Relaxed structures from a DFT study of the reaction Al (adatom) + Si (top layer) → Al (top layer) + Si (adatom) (incorporation of an adatom) on clean Si(001)-2×1, strained by −1.5% in its plane

They can include metastable forms and reference structures, such as a clean host or a free molecule. Learned potentials proposed many of the starting structures, and made any amorphous part.

A slab (AlH32Si112, net moment 1 μB), relaxed in r2SCAN+rVV10 with the first 64 atoms held:
145
Lattice="15.1441 0 0 0 15.1441 0 0 0 25" pbc="T T F"
H 1.893 0.771 6
H 5.679 0.771 6
H 9.465 0.771 6
H 13.251 0.771 6
H 1.893 3.015 6
H 5.679 3.015 6
H 9.465 3.015 6
H 13.251 3.015 6
H 1.893 4.557 6
H 5.679 4.557 6
H 9.465 4.557 6
H 13.251 4.557 6
H 1.893 6.801 6
H 5.679 6.801 6
H 9.465 6.801 6
H 13.251 6.801 6
H 1.893 8.343 6
H 5.679 8.343 6
H 9.465 8.343 6
H 13.251 8.343 6
H 1.893 10.587 6
H 5.679 10.587 6
H 9.465 10.587 6
H 13.251 10.587 6
H 1.893 12.129 6
H 5.679 12.129 6
H 9.465 12.129 6
H 13.251 12.129 6
H 1.893 14.373 6
H 5.679 14.373 6
H 9.465 14.373 6
H 13.251 14.373 6
Si 1.893 1.893 6.98
Si 5.679 1.893 6.98
Si 9.465 1.893 6.98
Si 13.251 1.893 6.98
Si 1.893 5.679 6.98
Si 5.679 5.679 6.98
Si 9.465 5.679 6.98
Si 13.251 5.679 6.98
Si 1.893 9.465 6.98
Si 5.679 9.465 6.98
Si 9.465 9.465 6.98
Si 13.251 9.465 6.98
Si 1.893 13.251 6.98
Si 5.679 13.251 6.98
Si 9.465 13.251 6.98
Si 13.251 13.251 6.98
Si 0 1.893 8.354
Si 3.786 1.893 8.354
Si 7.572 1.893 8.354
Si 11.358 1.893 8.354
Si 0 5.679 8.354
Si 3.786 5.679 8.354
Si 7.572 5.679 8.354
Si 11.358 5.679 8.354
Si 0 9.465 8.354
Si 3.786 9.465 8.354
Si 7.572 9.465 8.354
Si 11.358 9.465 8.354
Si 0 13.251 8.354
Si 3.786 13.251 8.354
Si 7.572 13.251 8.354
Si 11.358 13.251 8.354
Si 7.508 0.001 9.723
Si 3.824 3.787 9.729
Si 7.562 3.786 9.727
Si 11.409 3.788 9.735
Si 15.125 3.789 9.726
Si 3.812 7.569 9.725
Si 7.531 7.57 9.726
Si 11.356 7.561 9.71
Si 15.093 7.572 9.716
Si 3.843 11.365 9.717
Si 7.572 11.361 9.724
Si 11.397 11.366 9.715
Si 15.138 11.36 9.722
Si 3.791 15.141 9.741
Si 11.388 15.139 9.739
Si 15.089 15.142 9.734
Si 1.901 3.806 11.036
Si 9.486 3.805 11.037
Si 1.876 7.592 11.004
Si 9.446 7.571 11.031
Si 9.492 11.341 11.037
Si 1.929 11.383 11.016
Si 1.856 15.127 11.043
Si 9.436 15.14 11
Si 13.212 7.537 11.135
Si 13.265 11.397 11.139
Si 5.652 0.003 11.194
Si 5.696 3.76 11.164
Si 13.283 3.767 11.188
Si 5.672 7.571 11.179
Si 5.711 11.395 11.155
Si 13.243 15.117 11.217
Si 1.97 9.478 12.347
Si 1.882 1.902 12.364
Si 9.462 1.887 12.352
Si 1.858 5.728 12.386
Si 9.486 5.7 12.408
Si 9.511 9.444 12.401
Si 13.187 9.469 12.446
Si 1.868 13.237 12.413
Si 9.473 13.253 12.364
Si 5.702 9.502 12.535
Si 5.678 1.893 12.621
Si 13.257 1.877 12.616
Si 5.667 5.648 12.558
Si 13.236 5.664 12.588
Si 5.689 13.262 12.615
Si 13.297 13.222 12.656
Si 0.026 9.456 13.635
Si 7.666 1.747 13.907
Si 0.088 1.75 13.916
Si 3.681 2 13.892
Si 11.266 1.983 13.886
Si 3.708 5.562 13.872
Si 7.6 5.633 13.889
Si 11.296 5.615 13.909
Si 0.037 5.779 13.927
Si 7.624 9.535 13.867
Si 11.338 9.524 13.888
Si 3.779 9.658 13.867
Si 3.707 13.138 13.895
Si 11.287 13.138 13.896
Si 7.67 13.401 13.914
Si 0.131 13.19 13.997
Si 8.625 3.71 14.604
Si 2.991 7.63 14.574
Si 8.654 11.445 14.603
Si 2.804 15.129 14.642
Si 10.375 15.129 14.641
Si 0.968 3.767 14.659
Al 8.627 7.586 14.841
Si 11.028 7.581 15.14
Si 0.706 7.71 15.143
Si 0.915 11.207 15.094
Si 8.16 0.003 15.42
Si 3.192 3.793 15.372
Si 10.825 3.783 15.363
Si 10.861 11.334 15.362
Si 3.294 11.366 15.416
Si 0.598 15.09 15.374
Si 14.612 9.571 15.97

A slab (AlH32Si112, net moment 1 μB), relaxed in r2SCAN+rVV10 with the first 64 atoms held:
145
Lattice="15.1441 0 0 0 15.1441 0 0 0 25" pbc="T T F"
H 1.893 0.771 6
H 5.679 0.771 6
H 9.465 0.771 6
H 13.251 0.771 6
H 1.893 3.015 6
H 5.679 3.015 6
H 9.465 3.015 6
H 13.251 3.015 6
H 1.893 4.557 6
H 5.679 4.557 6
H 9.465 4.557 6
H 13.251 4.557 6
H 1.893 6.801 6
H 5.679 6.801 6
H 9.465 6.801 6
H 13.251 6.801 6
H 1.893 8.343 6
H 5.679 8.343 6
H 9.465 8.343 6
H 13.251 8.343 6
H 1.893 10.587 6
H 5.679 10.587 6
H 9.465 10.587 6
H 13.251 10.587 6
H 1.893 12.129 6
H 5.679 12.129 6
H 9.465 12.129 6
H 13.251 12.129 6
H 1.893 14.373 6
H 5.679 14.373 6
H 9.465 14.373 6
H 13.251 14.373 6
Si 1.893 1.893 6.98
Si 5.679 1.893 6.98
Si 9.465 1.893 6.98
Si 13.251 1.893 6.98
Si 1.893 5.679 6.98
Si 5.679 5.679 6.98
Si 9.465 5.679 6.98
Si 13.251 5.679 6.98
Si 1.893 9.465 6.98
Si 5.679 9.465 6.98
Si 9.465 9.465 6.98
Si 13.251 9.465 6.98
Si 1.893 13.251 6.98
Si 5.679 13.251 6.98
Si 9.465 13.251 6.98
Si 13.251 13.251 6.98
Si 0 1.893 8.354
Si 3.786 1.893 8.354
Si 7.572 1.893 8.354
Si 11.358 1.893 8.354
Si 0 5.679 8.354
Si 3.786 5.679 8.354
Si 7.572 5.679 8.354
Si 11.358 5.679 8.354
Si 0 9.465 8.354
Si 3.786 9.465 8.354
Si 7.572 9.465 8.354
Si 11.358 9.465 8.354
Si 0 13.251 8.354
Si 3.786 13.251 8.354
Si 7.572 13.251 8.354
Si 11.358 13.251 8.354
Si 3.832 0.006 9.727
Si 7.533 0.004 9.734
Si 15.14 0.005 9.733
Si 3.792 3.788 9.73
Si 7.528 3.777 9.716
Si 11.362 3.78 9.722
Si 15.08 3.784 9.724
Si 3.842 7.569 9.72
Si 7.588 7.587 9.72
Si 11.405 7.576 9.732
Si 15.128 7.573 9.719
Si 3.803 11.354 9.726
Si 7.52 11.355 9.733
Si 11.376 11.358 9.723
Si 15.101 11.352 9.734
Si 11.416 15.142 9.721
Si 1.925 0.022 11.04
Si 9.482 0.008 10.994
Si 1.852 3.769 11.021
Si 9.439 3.795 11.021
Si 1.914 7.549 11.007
Si 1.884 11.336 11.036
Si 9.451 11.335 11.02
Si 5.727 7.594 11.137
Si 9.497 7.572 11.056
Si 5.674 0.045 11.204
Si 13.28 0.005 11.177
Si 5.667 3.763 11.153
Si 13.209 3.764 11.169
Si 13.277 7.558 11.17
Si 5.647 11.367 11.188
Si 13.228 11.362 11.177
Si 9.481 13.244 12.329
Si 1.915 1.91 12.412
Si 9.453 1.886 12.356
Si 1.809 5.67 12.363
Si 9.415 5.667 12.397
Si 1.922 9.416 12.385
Si 9.468 9.485 12.428
Si 1.9 13.246 12.356
Si 5.766 5.684 12.482
Si 13.242 1.883 12.604
Si 13.186 5.655 12.565
Si 5.674 9.463 12.587
Si 13.249 9.46 12.57
Si 5.63 13.279 12.584
Si 13.277 13.258 12.589
Si 5.63 1.93 12.661
Si 3.761 5.691 13.644
Si 7.63 13.297 13.815
Si 11.255 1.791 13.886
Si 0.073 2.001 13.892
Si 7.642 2.041 13.9
Si 15.127 5.487 13.874
Si 7.618 5.59 13.926
Si 11.253 5.795 13.908
Si 11.338 9.249 13.938
Si 3.736 9.349 13.936
Si 7.609 9.494 13.899
Si 0.072 9.562 13.866
Si 0.107 13.143 13.886
Si 3.681 13.399 13.916
Si 11.292 13.38 13.853
Si 3.649 1.954 13.999
Si 0.981 0.014 14.64
Si 8.587 0.085 14.622
Si 10.331 3.794 14.622
Si 0.788 7.501 14.59
Si 10.576 11.316 14.589
Si 2.814 11.371 14.651
Al 8.677 7.544 14.853
Si 8.293 11.41 14.977
Si 2.858 3.934 15.097
Si 3.071 7.423 15.167
Si 10.799 -0.001 15.386
Si 3.186 0.056 15.382
Si 0.481 3.773 15.41
Si 8.118 3.795 15.387
Si 0.59 11.341 15.356
Si 11.052 7.522 15.514
Si 4.312 5.556 15.976

A slab (AlH32Si112, net moment 1 μB), relaxed in r2SCAN+rVV10 with the first 64 atoms held:
145
Lattice="15.1441 0 0 0 15.1441 0 0 0 25" pbc="T T F"
H 1.893 0.771 6
H 5.679 0.771 6
H 9.465 0.771 6
H 13.251 0.771 6
H 1.893 3.015 6
H 5.679 3.015 6
H 9.465 3.015 6
H 13.251 3.015 6
H 1.893 4.557 6
H 5.679 4.557 6
H 9.465 4.557 6
H 13.251 4.557 6
H 1.893 6.801 6
H 5.679 6.801 6
H 9.465 6.801 6
H 13.251 6.801 6
H 1.893 8.343 6
H 5.679 8.343 6
H 9.465 8.343 6
H 13.251 8.343 6
H 1.893 10.587 6
H 5.679 10.587 6
H 9.465 10.587 6
H 13.251 10.587 6
H 1.893 12.129 6
H 5.679 12.129 6
H 9.465 12.129 6
H 13.251 12.129 6
H 1.893 14.373 6
H 5.679 14.373 6
H 9.465 14.373 6
H 13.251 14.373 6
Si 1.893 1.893 6.98
Si 5.679 1.893 6.98
Si 9.465 1.893 6.98
Si 13.251 1.893 6.98
Si 1.893 5.679 6.98
Si 5.679 5.679 6.98
Si 9.465 5.679 6.98
Si 13.251 5.679 6.98
Si 1.893 9.465 6.98
Si 5.679 9.465 6.98
Si 9.465 9.465 6.98
Si 13.251 9.465 6.98
Si 1.893 13.251 6.98
Si 5.679 13.251 6.98
Si 9.465 13.251 6.98
Si 13.251 13.251 6.98
Si 0 1.893 8.354
Si 3.786 1.893 8.354
Si 7.572 1.893 8.354
Si 11.358 1.893 8.354
Si 0 5.679 8.354
Si 3.786 5.679 8.354
Si 7.572 5.679 8.354
Si 11.358 5.679 8.354
Si 0 9.465 8.354
Si 3.786 9.465 8.354
Si 7.572 9.465 8.354
Si 11.358 9.465 8.354
Si 0 13.251 8.354
Si 3.786 13.251 8.354
Si 7.572 13.251 8.354
Si 11.358 13.251 8.354
Si 7.567 0.005 9.735
Si 11.417 0.004 9.732
Si 15.117 0.003 9.733
Si 3.788 3.78 9.713
Si 7.513 3.784 9.726
Si 11.369 3.786 9.724
Si 15.093 3.776 9.707
Si 3.847 7.576 9.723
Si 7.554 7.577 9.731
Si 11.398 7.573 9.732
Si 15.141 7.583 9.706
Si 7.533 11.349 9.746
Si 3.808 11.361 9.722
Si 11.373 11.354 9.734
Si 15.082 11.358 9.726
Si 3.845 15.142 9.721
Si 1.918 0 11
Si 9.501 0.019 11.035
Si 1.86 3.785 11.002
Si 9.438 3.782 11.02
Si 1.919 7.572 11.001
Si 9.475 7.584 11.042
Si 1.87 11.361 10.998
Si 13.241 3.755 11.15
Si 13.293 7.608 11.142
Si 9.461 11.322 11.057
Si 13.27 0.012 11.211
Si 5.631 3.766 11.161
Si 5.701 7.587 11.19
Si 5.651 11.361 11.189
Si 13.222 11.364 11.195
Si 5.704 15.131 11.183
Si 1.89 1.892 12.348
Si 1.854 5.679 12.344
Si 1.897 9.468 12.341
Si 1.898 13.252 12.345
Si 9.52 1.918 12.402
Si 9.356 5.671 12.358
Si 9.482 13.251 12.354
Si 5.592 5.657 12.547
Si 13.307 5.686 12.47
Si 9.462 9.437 12.462
Si 5.652 1.88 12.59
Si 13.238 1.907 12.641
Si 5.68 9.485 12.618
Si 13.265 9.468 12.611
Si 5.687 13.25 12.618
Si 13.254 13.254 12.619
Si 11.304 5.701 13.641
Si 7.523 5.579 13.841
Si 3.683 1.773 13.894
Si 7.644 1.894 13.856
Si 0.095 2.011 13.891
Si 0.046 5.57 13.886
Si 3.649 5.785 13.868
Si 3.687 9.349 13.885
Si 0.105 9.585 13.881
Si 7.623 9.626 13.949
Si 0.103 13.142 13.888
Si 7.687 13.157 13.89
Si 11.268 13.35 13.901
Si 3.693 13.359 13.889
Si 11.27 1.884 13.978
Si 11.338 9.325 13.987
Si 0.988 0.006 14.631
Si 2.773 3.778 14.614
Si 0.966 7.566 14.614
Si 2.796 11.353 14.627
Si 8.62 15.115 14.643
Si 10.372 11.341 14.677
Al 8.4 7.557 14.816
Si 8.3 3.772 15.035
Si 10.673 3.89 15.119
Si 10.791 7.399 15.273
Si 10.821 0.01 15.395
Si 0.557 3.796 15.383
Si 3.184 7.562 15.377
Si 0.582 11.36 15.389
Si 8.157 11.41 15.399
Si 3.204 15.137 15.39
Si 12.138 5.551 15.924

A slab (AlH32Si112, net moment 1 μB), relaxed in r2SCAN+rVV10 with the first 64 atoms held:
145
Lattice="15.1441 0 0 0 15.1441 0 0 0 25" pbc="T T F"
H 1.893 0.771 6
H 5.679 0.771 6
H 9.465 0.771 6
H 13.251 0.771 6
H 1.893 3.015 6
H 5.679 3.015 6
H 9.465 3.015 6
H 13.251 3.015 6
H 1.893 4.557 6
H 5.679 4.557 6
H 9.465 4.557 6
H 13.251 4.557 6
H 1.893 6.801 6
H 5.679 6.801 6
H 9.465 6.801 6
H 13.251 6.801 6
H 1.893 8.343 6
H 5.679 8.343 6
H 9.465 8.343 6
H 13.251 8.343 6
H 1.893 10.587 6
H 5.679 10.587 6
H 9.465 10.587 6
H 13.251 10.587 6
H 1.893 12.129 6
H 5.679 12.129 6
H 9.465 12.129 6
H 13.251 12.129 6
H 1.893 14.373 6
H 5.679 14.373 6
H 9.465 14.373 6
H 13.251 14.373 6
Si 1.893 1.893 6.98
Si 5.679 1.893 6.98
Si 9.465 1.893 6.98
Si 13.251 1.893 6.98
Si 1.893 5.679 6.98
Si 5.679 5.679 6.98
Si 9.465 5.679 6.98
Si 13.251 5.679 6.98
Si 1.893 9.465 6.98
Si 5.679 9.465 6.98
Si 9.465 9.465 6.98
Si 13.251 9.465 6.98
Si 1.893 13.251 6.98
Si 5.679 13.251 6.98
Si 9.465 13.251 6.98
Si 13.251 13.251 6.98
Si 0 1.893 8.354
Si 3.786 1.893 8.354
Si 7.572 1.893 8.354
Si 11.358 1.893 8.354
Si 0 5.679 8.354
Si 3.786 5.679 8.354
Si 7.572 5.679 8.354
Si 11.358 5.679 8.354
Si 0 9.465 8.354
Si 3.786 9.465 8.354
Si 7.572 9.465 8.354
Si 11.358 9.465 8.354
Si 0 13.251 8.354
Si 3.786 13.251 8.354
Si 7.572 13.251 8.354
Si 11.358 13.251 8.354
Si 11.417 0.002 9.721
Si 3.803 3.79 9.726
Si 7.519 3.789 9.733
Si 11.375 3.786 9.723
Si 15.1 3.793 9.734
Si 3.842 7.575 9.719
Si 7.588 7.557 9.72
Si 11.406 7.568 9.731
Si 15.128 7.572 9.719
Si 3.792 11.357 9.729
Si 7.527 11.367 9.715
Si 11.361 11.364 9.722
Si 15.08 11.361 9.724
Si 3.832 15.138 9.727
Si 7.534 15.141 9.734
Si 15.14 15.139 9.733
Si 1.883 3.81 11.036
Si 9.449 3.809 11.022
Si 1.915 7.596 11.007
Si 9.438 11.347 11.021
Si 1.852 11.377 11.021
Si 1.925 15.123 11.041
Si 9.483 15.138 10.994
Si 5.727 7.55 11.137
Si 9.498 7.572 11.055
Si 5.647 3.777 11.189
Si 13.227 3.782 11.177
Si 13.277 7.585 11.169
Si 5.667 11.38 11.152
Si 13.209 11.378 11.168
Si 5.674 15.1 11.204
Si 13.28 15.138 11.177
Si 9.478 1.899 12.332
Si 1.899 1.9 12.355
Si 1.92 5.731 12.386
Si 9.466 5.66 12.427
Si 1.81 9.475 12.361
Si 9.415 9.476 12.399
Si 1.915 13.235 12.413
Si 9.453 13.258 12.353
Si 5.766 9.46 12.481
Si 5.631 1.866 12.585
Si 13.275 1.885 12.588
Si 5.674 5.682 12.587
Si 13.248 5.684 12.57
Si 13.185 9.488 12.564
Si 13.241 13.259 12.604
Si 5.63 13.215 12.66
Si 3.761 9.456 13.645
Si 7.628 1.849 13.82
Si 3.681 1.749 13.915
Si 11.292 1.761 13.853
Si 0.106 1.997 13.884
Si 0.071 5.579 13.868
Si 7.608 5.649 13.9
Si 3.736 5.797 13.936
Si 11.334 5.894 13.935
Si 11.254 9.345 13.91
Si 7.617 9.551 13.927
Si 15.127 9.652 13.87
Si 0.071 13.139 13.893
Si 7.643 13.105 13.897
Si 11.253 13.35 13.884
Si 3.649 13.19 13.999
Si 10.575 3.826 14.586
Si 0.788 7.639 14.59
Si 10.331 11.346 14.621
Si 0.979 15.126 14.639
Si 8.585 15.06 14.623
Si 2.813 3.775 14.651
Al 8.677 7.599 14.855
Si 8.293 3.735 14.981
Si 2.86 11.212 15.099
Si 3.071 7.723 15.166
Si 0.588 3.798 15.355
Si 8.116 11.349 15.382
Si 0.482 11.366 15.406
Si 3.185 15.09 15.378
Si 10.798 15.142 15.384
Si 11.052 7.619 15.517
Si 4.314 9.589 15.977
